Relaxed structures from a DFT study of the CsCl-type RuAl(110) / C54 TiSi2(001) junction

They can include metastable forms and reference structures, such as a clean host or a free molecule. Learned potentials proposed many of the starting structures, and made any amorphous part.

One of the parted halves (50 Si and 25 Ti atoms), relaxed in r2SCAN with the first 30 atoms held:
75
Lattice="8.3511 0 0 -4.2062 11.9129 0 0 0 33" pbc="T T F"
Ti -0.008 2.081 23.684
Si 2.757 2.052 23.68
Si 5.577 2.109 23.68
Si -1.424 4.435 23.68
Si 1.395 4.491 23.68
Ti 4.161 4.463 23.684
Ti -0.021 6.846 23.684
Si 2.745 6.818 23.68
Si 5.565 6.874 23.68
Si -1.437 9.2 23.68
Ti 4.149 9.228 23.684
Si 1.383 9.256 23.68
Si -2.799 11.639 23.68
Ti -0.033 11.611 23.684
Si 2.733 11.583 23.68
Si 1.402 2.109 25.807
Ti 4.167 2.081 25.803
Si 6.933 2.052 25.807
Si 2.751 4.435 25.807
Ti -0.015 4.463 25.803
Si 5.571 4.491 25.807
Si -1.431 6.818 25.807
Ti 4.155 6.846 25.803
Si 1.389 6.874 25.807
Ti -0.027 9.228 25.803
Si 2.739 9.2 25.807
Si -2.792 9.256 25.807
Si -1.443 11.583 25.807
Si 1.377 11.639 25.807
Ti 4.143 11.611 25.803
Si 7.011 1.931 17.301
Ti 4.165 2.087 17.323
Si 1.334 2.232 17.301
Si 2.811 4.341 17.296
Ti -0.018 4.464 17.316
Si 5.493 4.616 17.305
Si -1.357 6.71 17.304
Ti 4.154 6.852 17.313
Si 1.334 6.968 17.3
Si 2.801 9.09 17.304
Ti -0.022 9.221 17.317
Si -2.865 9.364 17.302
Si -1.366 11.457 17.301
Ti 4.146 11.609 17.318
Si 1.305 11.755 17.297
Ti 2.085 0.89 19.364
Si 4.852 0.872 19.434
Si 7.667 0.904 19.435
Si 0.668 3.257 19.435
Si 3.48 3.295 19.432
Ti 6.25 3.272 19.364
Si 4.836 5.643 19.437
Si -0.697 5.672 19.436
Ti 2.07 5.655 19.381
Ti -2.109 8.038 19.372
Si 0.659 8.016 19.433
Si 3.473 8.055 19.435
Si -3.523 10.402 19.435
Si -0.707 10.434 19.435
Ti 2.058 10.42 19.37
Si 0.68 0.85 21.541
Si 3.488 0.931 21.54
Ti 6.258 0.889 21.548
Si 4.846 3.231 21.54
Si -0.697 3.311 21.541
Ti 2.077 3.274 21.547
Si 0.663 5.615 21.545
Si 3.476 5.694 21.545
Ti 6.246 5.655 21.548
Ti 2.064 8.037 21.547
Si 4.836 7.998 21.543
Si -0.704 8.078 21.542
Ti -2.117 10.42 21.548
Si 0.654 10.38 21.542
Si 3.464 10.46 21.542

One of the parted halves (50 Si and 25 Ti atoms, net moment 1.8 μB), relaxed in r2SCAN with the first 30 atoms held:
75
Lattice="8.3511 0 0 -4.2062 11.9129 0 0 0 33" pbc="T T F"
Ti -0.008 2.081 23.684
Si 2.757 2.052 23.68
Si 5.577 2.109 23.68
Si -1.424 4.435 23.68
Si 1.395 4.491 23.68
Ti 4.161 4.463 23.684
Ti -0.021 6.846 23.684
Si 2.745 6.818 23.68
Si 5.565 6.874 23.68
Si -1.437 9.2 23.68
Ti 4.149 9.228 23.684
Si 1.383 9.256 23.68
Si -2.799 11.639 23.68
Ti -0.033 11.611 23.684
Si 2.733 11.583 23.68
Si 1.402 2.109 25.807
Ti 4.167 2.081 25.803
Si 6.933 2.052 25.807
Si 2.751 4.435 25.807
Ti -0.015 4.463 25.803
Si 5.571 4.491 25.807
Si -1.431 6.818 25.807
Ti 4.155 6.846 25.803
Si 1.389 6.874 25.807
Ti -0.027 9.228 25.803
Si 2.739 9.2 25.807
Si -2.792 9.256 25.807
Si -1.443 11.583 25.807
Si 1.377 11.639 25.807
Ti 4.143 11.611 25.803
Si 7.008 1.933 17.299
Ti 4.166 2.082 17.327
Si 1.33 2.23 17.3
Si 2.822 4.323 17.295
Ti -0.015 4.463 17.324
Si 5.494 4.613 17.3
Si -1.353 6.7 17.3
Ti 4.154 6.848 17.323
Si 1.32 6.986 17.297
Si 2.81 9.083 17.3
Ti -0.025 9.225 17.325
Si -2.868 9.374 17.299
Si -1.366 11.461 17.298
Ti 4.143 11.611 17.325
Si 1.304 11.756 17.296
Ti 2.083 0.889 19.367
Si 4.852 0.872 19.434
Si 7.665 0.905 19.435
Si 0.669 3.256 19.436
Si 3.481 3.291 19.434
Ti 6.251 3.272 19.367
Si 4.839 5.64 19.436
Si -0.7 5.67 19.436
Ti 2.07 5.654 19.372
Ti -2.111 8.037 19.368
Si 0.659 8.018 19.435
Si 3.471 8.054 19.436
Si -3.524 10.403 19.435
Si -0.711 10.435 19.435
Ti 2.058 10.419 19.369
Si 0.679 0.85 21.541
Si 3.487 0.929 21.541
Ti 6.258 0.889 21.548
Si 4.847 3.232 21.541
Si -0.696 3.311 21.541
Ti 2.076 3.272 21.548
Si 0.665 5.615 21.542
Si 3.474 5.693 21.542
Ti 6.246 5.654 21.548
Ti 2.064 8.037 21.548
Si 4.836 7.998 21.541
Si -0.707 8.077 21.541
Ti -2.118 10.419 21.548
Si 0.654 10.38 21.541
Si 3.462 10.459 21.541
